Relaxed surfaces of Y4AlS3 (Pm-3m)

Miller indices refer to the conventional cell with roughly a = 5.7 Å. A slab's termination, or an adsorbate's site, needn't be the most stable one. Unless it was free, the lattice is the bulk crystal's, which may come from another functional.

A (100) slab (3 Al, 9 S and 12 Y atoms), relaxed in r2SCAN with the first 8 atoms held:
24
Lattice="5.6602 0 0 0 5.6602 0 0 0 29.4506" pbc="T T F"
Al 0 0 13.31
Y 2.83 0 13.31
Y 0 2.83 13.31
S 2.83 2.83 13.31
Y 0 0 16.14
S 2.83 0 16.14
S 0 2.83 16.14
Y 2.83 2.83 16.14
Al 0 0 7.375
S 2.83 2.83 7.742
Y 2.83 0 7.777
Y 0 2.83 7.777
Y 0 0 10.412
S 2.83 0 10.503
S 0 2.83 10.503
Y 2.83 2.83 10.505
S 2.83 2.83 18.873
Al 0 0 18.995
Y 2.83 0 18.983
Y 0 2.83 18.983
Y 2.83 2.83 21.536
Y 0 0 21.755
S 2.83 0 21.947
S 0 2.83 21.947
